Relaxed surfaces of SiC (P63mc)

Miller indices refer to the conventional cell with roughly a = 3.1 Å, c = 20.1 Å. A slab's termination, or an adsorbate's site, needn't be the most stable one. Unless it was free, the lattice is the bulk crystal's, which may come from another functional.

A (11-20) slab with O added as an adsorbate (40 C, 1 O and 40 Si atoms), relaxed in HSE06+D4 with the first 48 atoms held:
81
Lattice="5.333 0 0 0 20.1367 0 0 0 19.878" pbc="T T F"
C 2.669 1.852 5.614
C 4.451 4.349 5.588
C 4.441 9.415 5.606
C 2.664 11.92 5.614
C 0.882 14.418 5.588
C 0.892 19.484 5.606
C 0.854 6.854 5.67
C 4.479 16.922 5.67
Si 4.251 2.613 5.836
Si 4.621 7.67 5.828
Si 1.082 12.681 5.836
Si 0.712 17.738 5.828
Si 2.469 0.114 5.855
Si 0.694 5.117 5.852
Si 2.864 10.182 5.855
Si 4.639 15.186 5.852
C 0.006 1.859 7.13
Si 1.769 2.502 7.095
C 1.8 4.379 7.135
Si 3.568 5.015 7.085
C 3.552 6.9 7.129
Si 1.792 7.524 7.113
C 1.775 9.403 7.13
Si 0.015 10.052 7.097
C 5.327 11.928 7.13
Si 3.564 12.57 7.095
C 3.533 14.448 7.135
Si 1.765 15.083 7.085
C 1.781 16.969 7.129
Si 3.541 17.593 7.113
C 3.558 19.472 7.13
Si 5.318 20.12 7.097
C 2.636 1.892 8.689
Si 4.423 2.513 8.689
C 4.434 4.407 8.689
Si 0.892 5.028 8.689
C 0.922 6.922 8.689
Si 4.473 7.549 8.689
C 4.48 9.44 8.689
Si 2.695 10.066 8.689
C 2.697 11.96 8.689
Si 0.91 12.582 8.689
C 0.899 14.476 8.689
Si 4.441 15.096 8.689
C 4.411 16.991 8.689
Si 0.86 17.617 8.689
C 0.853 19.508 8.689
Si 2.638 20.134 8.689
C 0.01 1.854 10.237
C 1.8 4.378 10.229
C 3.545 6.898 10.234
Si 1.792 7.526 10.249
C 1.774 9.401 10.234
C 5.327 11.923 10.232
C 3.522 14.443 10.212
C 1.781 16.958 10.236
Si 3.526 17.6 10.206
C 3.56 19.474 10.228
Si 1.767 2.506 10.264
Si 3.563 5.018 10.274
Si 0.019 10.054 10.263
Si 3.566 12.571 10.259
Si 1.757 15.065 10.289
Si 5.317 20.118 10.264
Si 2.475 0.129 11.486
Si 4.25 2.621 11.507
Si 0.685 5.125 11.489
Si 4.622 7.676 11.514
Si 2.87 10.186 11.489
Si 1.087 12.677 11.517
Si 0.769 17.739 11.545
Si 4.569 15.089 11.588
C 4.5 16.912 11.638
C 2.675 1.856 11.736
C 0.848 6.854 11.681
C 4.44 9.413 11.743
C 2.669 11.917 11.734
C 0.908 19.481 11.747
C 4.452 4.349 11.758
C 0.861 14.399 11.757
O 3.856 16.132 12.693

A (11-20) slab with S added as an adsorbate (40 C, 1 S and 40 Si atoms), relaxed in HSE06+D4 with the first 48 atoms held:
81
Lattice="5.333 0 0 0 20.1367 0 0 0 19.878" pbc="T T F"
C 2.669 1.852 5.614
C 4.451 4.349 5.588
C 4.441 9.415 5.606
C 2.664 11.92 5.614
C 0.882 14.418 5.588
C 0.892 19.484 5.606
C 0.854 6.854 5.67
C 4.479 16.922 5.67
Si 4.251 2.613 5.836
Si 4.621 7.67 5.828
Si 1.082 12.681 5.836
Si 0.712 17.738 5.828
Si 2.469 0.114 5.855
Si 0.694 5.117 5.852
Si 2.864 10.182 5.855
Si 4.639 15.186 5.852
C 0.006 1.859 7.13
Si 1.769 2.502 7.095
C 1.8 4.379 7.135
Si 3.568 5.015 7.085
C 3.552 6.9 7.129
Si 1.792 7.524 7.113
C 1.775 9.403 7.13
Si 0.015 10.052 7.097
C 5.327 11.928 7.13
Si 3.564 12.57 7.095
C 3.533 14.448 7.135
Si 1.765 15.083 7.085
C 1.781 16.969 7.129
Si 3.541 17.593 7.113
C 3.558 19.472 7.13
Si 5.318 20.12 7.097
C 2.636 1.892 8.689
Si 4.423 2.513 8.689
C 4.434 4.407 8.689
Si 0.892 5.028 8.689
C 0.922 6.922 8.689
Si 4.473 7.549 8.689
C 4.48 9.44 8.689
Si 2.695 10.066 8.689
C 2.697 11.96 8.689
Si 0.91 12.582 8.689
C 0.899 14.476 8.689
Si 4.441 15.096 8.689
C 4.411 16.991 8.689
Si 0.86 17.617 8.689
C 0.853 19.508 8.689
Si 2.638 20.134 8.689
Si 5.305 0.022 10.167
C 5.331 1.86 10.186
C 1.805 4.381 10.222
C 3.55 6.878 10.245
C 1.771 9.397 10.234
C 5.32 11.932 10.234
C 3.522 14.464 10.235
Si 3.54 17.61 10.247
C 3.539 19.473 10.214
Si 1.755 2.509 10.254
Si 3.584 4.973 10.306
Si 1.793 7.506 10.256
Si 0.016 10.05 10.265
Si 3.56 12.576 10.266
Si 1.756 15.1 10.282
C 1.769 17.015 10.261
Si 0.692 5.097 11.503
Si 4.624 7.661 11.516
Si 2.864 10.178 11.488
Si 1.082 12.686 11.507
Si 4.636 15.196 11.497
Si 4.317 2.487 11.629
Si 0.673 17.742 11.551
Si 2.698 0.157 11.668
C 2.629 1.902 11.72
C 0.846 6.841 11.69
C 4.435 9.411 11.741
C 2.655 11.921 11.735
C 4.454 16.935 11.714
C 4.491 4.274 11.779
C 0.871 14.426 11.762
C 0.855 19.561 11.821
S 4.928 0.268 12.888

A (11-20) slab (40 C and 40 Si atoms), relaxed in RPBE:
80
Lattice="5.3886 0 0 0 20.3446 0 0 0 19.9422" pbc="T T F"
C 4.482 4.395 6.827
C 4.489 9.516 6.847
C 0.906 14.568 6.827
C 0.9 19.688 6.847
C 2.688 1.873 6.856
C 0.853 6.924 6.918
C 2.7 12.046 6.856
C 4.535 17.096 6.918
Si 2.491 0.119 7.123
Si 4.285 2.643 7.102
Si 0.682 5.172 7.119
Si 4.664 7.753 7.093
Si 2.898 10.291 7.123
Si 1.104 12.815 7.102
Si 4.706 15.344 7.119
Si 0.725 17.926 7.093
C 0.005 1.877 8.396
Si 1.786 2.526 8.361
C 1.813 4.424 8.401
Si 3.6 5.064 8.35
C 3.577 6.969 8.395
Si 1.8 7.6 8.38
C 1.787 9.497 8.396
Si 0.01 10.153 8.363
C 5.383 12.049 8.396
Si 3.603 12.698 8.361
C 3.576 14.596 8.401
Si 1.789 15.236 8.35
C 1.811 17.142 8.395
Si 3.589 17.772 8.38
C 3.602 19.67 8.396
Si 5.378 20.326 8.363
C 2.661 1.912 9.971
Si 4.465 2.54 9.971
C 4.473 4.454 9.971
Si 0.893 5.079 9.971
C 0.924 6.993 9.971
Si 4.513 7.626 9.971
C 4.524 9.537 9.971
Si 2.721 10.17 9.971
C 2.728 12.084 9.971
Si 0.924 12.712 9.971
C 0.916 14.626 9.971
Si 4.495 15.252 9.971
C 4.464 17.165 9.971
Si 0.875 17.799 9.971
C 0.865 19.709 9.971
Si 2.667 20.342 9.971
C 0.005 1.877 11.546
C 1.813 4.424 11.542
C 3.577 6.969 11.547
C 1.787 9.497 11.547
C 5.383 12.049 11.546
C 3.576 14.596 11.542
C 1.811 17.142 11.547
C 3.602 19.67 11.547
Si 1.786 2.526 11.581
Si 3.6 5.064 11.592
Si 1.8 7.6 11.562
Si 0.01 10.153 11.58
Si 3.603 12.698 11.581
Si 1.789 15.236 11.592
Si 3.589 17.772 11.562
Si 5.378 20.326 11.58
Si 2.491 0.119 12.82
Si 4.285 2.643 12.84
Si 0.682 5.172 12.823
Si 4.664 7.753 12.849
Si 2.898 10.291 12.82
Si 1.104 12.815 12.84
Si 4.706 15.344 12.823
Si 0.725 17.926 12.849
C 0.853 6.924 13.024
C 4.535 17.096 13.024
C 2.688 1.873 13.086
C 4.482 4.395 13.115
C 4.489 9.516 13.095
C 2.7 12.046 13.086
C 0.906 14.568 13.115
C 0.9 19.688 13.095

A (11-20) slab with H added as an adsorbate (40 C, 1 H and 40 Si atoms, net moment 0.4 μB), relaxed in RPBE with the first 48 atoms held:
81
Lattice="5.3886 0 0 0 20.3446 0 0 0 19.9422" pbc="T T F"
C 2.688 1.873 5.606
C 4.482 4.395 5.577
C 4.489 9.516 5.597
C 2.7 12.046 5.606
C 0.906 14.568 5.577
C 0.9 19.688 5.597
C 0.853 6.924 5.668
C 4.535 17.096 5.668
Si 4.664 7.753 5.843
Si 0.725 17.926 5.843
Si 2.491 0.119 5.873
Si 4.285 2.643 5.852
Si 0.682 5.172 5.869
Si 2.898 10.291 5.873
Si 1.104 12.815 5.852
Si 4.706 15.344 5.869
C 0.005 1.877 7.146
Si 1.786 2.526 7.111
Si 3.6 5.064 7.1
C 3.577 6.969 7.145
Si 1.8 7.6 7.13
C 1.787 9.497 7.146
Si 0.01 10.153 7.113
C 5.383 12.049 7.146
Si 3.603 12.698 7.111
Si 1.789 15.236 7.1
C 1.811 17.142 7.145
Si 3.589 17.772 7.13
C 3.602 19.67 7.146
Si 5.378 20.326 7.113
C 1.813 4.424 7.151
C 3.576 14.596 7.151
C 2.661 1.912 8.721
Si 4.465 2.54 8.721
C 4.473 4.454 8.721
Si 0.893 5.079 8.721
C 0.924 6.993 8.721
Si 4.513 7.626 8.721
C 4.524 9.537 8.721
Si 2.721 10.17 8.721
C 2.728 12.084 8.721
Si 0.924 12.712 8.721
C 0.916 14.626 8.721
Si 4.495 15.252 8.721
C 4.464 17.165 8.721
Si 0.875 17.799 8.721
C 0.865 19.709 8.721
Si 2.667 20.342 8.721
C 0.008 1.884 10.294
Si 1.792 2.529 10.331
C 1.821 4.428 10.287
Si 3.607 5.069 10.342
C 3.587 6.98 10.295
Si 1.804 7.597 10.308
C 1.789 9.517 10.273
Si 5.382 10.133 10.332
C 0 12.041 10.285
Si 3.607 12.701 10.268
C 3.579 14.592 10.307
Si 1.784 15.24 10.343
C 1.816 17.143 10.299
Si 3.59 17.788 10.309
C 3.6 19.681 10.29
Si 5.381 20.334 10.328
Si 2.495 0.134 11.57
Si 4.289 2.656 11.588
Si 0.701 5.173 11.58
Si 4.691 7.744 11.605
Si 2.902 10.205 11.581
Si 1.043 12.85 11.585
Si 4.711 15.379 11.577
Si 0.724 17.951 11.591
C 2.694 1.886 11.844
C 0.883 6.927 11.78
C 4.534 17.125 11.775
C 0.902 19.705 11.848
C 4.494 4.409 11.863
C 4.516 9.512 11.889
C 2.664 12.018 11.867
C 0.903 14.591 11.895
H 3.187 12.397 12.756

A (11-20) slab with H added as an adsorbate (40 C, 1 H and 40 Si atoms, net moment 0.4 μB), relaxed in RPBE with the first 48 atoms held:
81
Lattice="5.3886 0 0 0 20.3446 0 0 0 19.9422" pbc="T T F"
C 2.688 1.873 5.606
C 4.482 4.395 5.577
C 4.489 9.516 5.597
C 2.7 12.046 5.606
C 0.906 14.568 5.577
C 0.9 19.688 5.597
C 0.853 6.924 5.668
C 4.535 17.096 5.668
Si 4.664 7.753 5.843
Si 0.725 17.926 5.843
Si 2.491 0.119 5.873
Si 4.285 2.643 5.852
Si 0.682 5.172 5.869
Si 2.898 10.291 5.873
Si 1.104 12.815 5.852
Si 4.706 15.344 5.869
C 0.005 1.877 7.146
Si 1.786 2.526 7.111
Si 3.6 5.064 7.1
C 3.577 6.969 7.145
Si 1.8 7.6 7.13
C 1.787 9.497 7.146
Si 0.01 10.153 7.113
C 5.383 12.049 7.146
Si 3.603 12.698 7.111
Si 1.789 15.236 7.1
C 1.811 17.142 7.145
Si 3.589 17.772 7.13
C 3.602 19.67 7.146
Si 5.378 20.326 7.113
C 1.813 4.424 7.151
C 3.576 14.596 7.151
C 2.661 1.912 8.721
Si 4.465 2.54 8.721
C 4.473 4.454 8.721
Si 0.893 5.079 8.721
C 0.924 6.993 8.721
Si 4.513 7.626 8.721
C 4.524 9.537 8.721
Si 2.721 10.17 8.721
C 2.728 12.084 8.721
Si 0.924 12.712 8.721
C 0.916 14.626 8.721
Si 4.495 15.252 8.721
C 4.464 17.165 8.721
Si 0.875 17.799 8.721
C 0.865 19.709 8.721
Si 2.667 20.342 8.721
C 0.005 1.877 10.297
Si 1.791 2.531 10.332
C 1.814 4.428 10.29
Si 3.602 5.069 10.342
C 3.578 6.975 10.296
Si 1.801 7.607 10.312
C 1.791 9.507 10.291
Si 0.009 10.155 10.328
C 5.383 12.055 10.286
Si 3.597 12.695 10.327
C 3.572 14.606 10.282
Si 1.778 15.221 10.334
C 1.798 17.13 10.289
Si 3.573 17.791 10.265
C 3.591 19.677 10.296
Si 5.381 20.327 10.33
Si 2.488 0.147 11.576
Si 4.285 2.66 11.587
Si 0.687 5.182 11.573
Si 4.67 7.764 11.596
Si 2.902 10.296 11.571
Si 1.108 12.815 11.577
Si 0.749 17.966 11.563
Si 4.642 15.26 11.663
C 2.691 1.893 11.849
C 0.858 6.935 11.775
C 4.496 9.525 11.85
C 2.703 12.055 11.845
C 4.504 17.132 11.816
C 4.488 4.408 11.864
C 0.893 14.579 11.851
C 0.899 19.703 11.879
H 4.022 17.493 12.738

A (11-20) slab with H added as an adsorbate (40 C, 1 H and 40 Si atoms, net moment 0.9 μB), relaxed in RPBE with the first 48 atoms held:
81
Lattice="5.3886 0 0 0 20.3446 0 0 0 19.9422" pbc="T T F"
C 2.688 1.873 5.606
C 4.482 4.395 5.577
C 4.489 9.516 5.597
C 2.7 12.046 5.606
C 0.906 14.568 5.577
C 0.9 19.688 5.597
C 0.853 6.924 5.668
C 4.535 17.096 5.668
Si 4.664 7.753 5.843
Si 0.725 17.926 5.843
Si 2.491 0.119 5.873
Si 4.285 2.643 5.852
Si 0.682 5.172 5.869
Si 2.898 10.291 5.873
Si 1.104 12.815 5.852
Si 4.706 15.344 5.869
C 0.005 1.877 7.146
Si 1.786 2.526 7.111
Si 3.6 5.064 7.1
C 3.577 6.969 7.145
Si 1.8 7.6 7.13
C 1.787 9.497 7.146
Si 0.01 10.153 7.113
C 5.383 12.049 7.146
Si 3.603 12.698 7.111
Si 1.789 15.236 7.1
C 1.811 17.142 7.145
Si 3.589 17.772 7.13
C 3.602 19.67 7.146
Si 5.378 20.326 7.113
C 1.813 4.424 7.151
C 3.576 14.596 7.151
C 2.661 1.912 8.721
Si 4.465 2.54 8.721
C 4.473 4.454 8.721
Si 0.893 5.079 8.721
C 0.924 6.993 8.721
Si 4.513 7.626 8.721
C 4.524 9.537 8.721
Si 2.721 10.17 8.721
C 2.728 12.084 8.721
Si 0.924 12.712 8.721
C 0.916 14.626 8.721
Si 4.495 15.252 8.721
C 4.464 17.165 8.721
Si 0.875 17.799 8.721
C 0.865 19.709 8.721
Si 2.667 20.342 8.721
C 0.01 1.873 10.289
Si 1.787 2.535 10.326
C 1.82 4.422 10.28
Si 3.594 5.096 10.334
C 3.589 6.994 10.276
Si 1.804 7.594 10.315
C 1.784 9.503 10.288
Si 0.012 10.153 10.315
C 5.384 12.053 10.292
Si 3.606 12.704 10.327
C 3.575 14.6 10.29
Si 1.789 15.241 10.34
C 1.81 17.144 10.296
Si 3.588 17.775 10.312
C 3.601 19.671 10.294
Si 5.379 20.326 10.328
Si 2.491 0.121 11.568
Si 4.29 2.642 11.578
Si 0.718 5.18 11.591
Si 2.878 10.302 11.565
Si 1.1 12.828 11.583
Si 4.703 15.352 11.572
Si 0.724 17.929 11.6
C 0.819 6.93 11.719
C 2.694 1.873 11.825
C 4.505 4.388 11.822
C 4.453 9.492 11.764
C 2.696 12.06 11.829
C 4.532 17.102 11.775
C 0.9 19.69 11.845
Si 4.507 7.631 11.88
C 0.904 14.579 11.865
H 3.772 7.185 13.1
